Relaxed crystal structures

Cu2SnSe2S (Cmc21), relaxed in HSE06+D3:
{"group": "Cmc2_1", "cell": {"a": 11.751, "b": 6.762, "c": 6.463}, "sites": [["Cu", "8b", 0.1578, 0.1748, 0], ["Sn", "4a", 0, 0.321, 0.4914], ["Se", "8b", 0.176, 0.1567, 0.3675], ["S", "4a", 0, 0.3301, 0.8768]]}

Au2SnSe2S (Cmc21), relaxed in HSE06+D3:
{"group": "Cmc2_1", "cell": {"a": 12.491, "b": 6.988, "c": 6.722}, "sites": [["Au", "8b", 0.1267, 0.1764, 0], ["Sn", "4a", 0, 0.3119, 0.4317], ["Se", "8b", 0.1771, 0.1643, 0.3597], ["S", "4a", 0, 0.3568, 0.8061]]}

Cu2SnTe2S (Cmc21), relaxed in HSE06+D3:
{"group": "Cmc2_1", "cell": {"a": 12.411, "b": 7.029, "c": 6.742}, "sites": [["Cu", "8b", 0.1504, 0.1858, 0], ["Sn", "4a", 0, 0.3332, 0.5148], ["Te", "8b", 0.1757, 0.1553, 0.3728], ["S", "4a", 0, 0.3338, 0.8887]]}
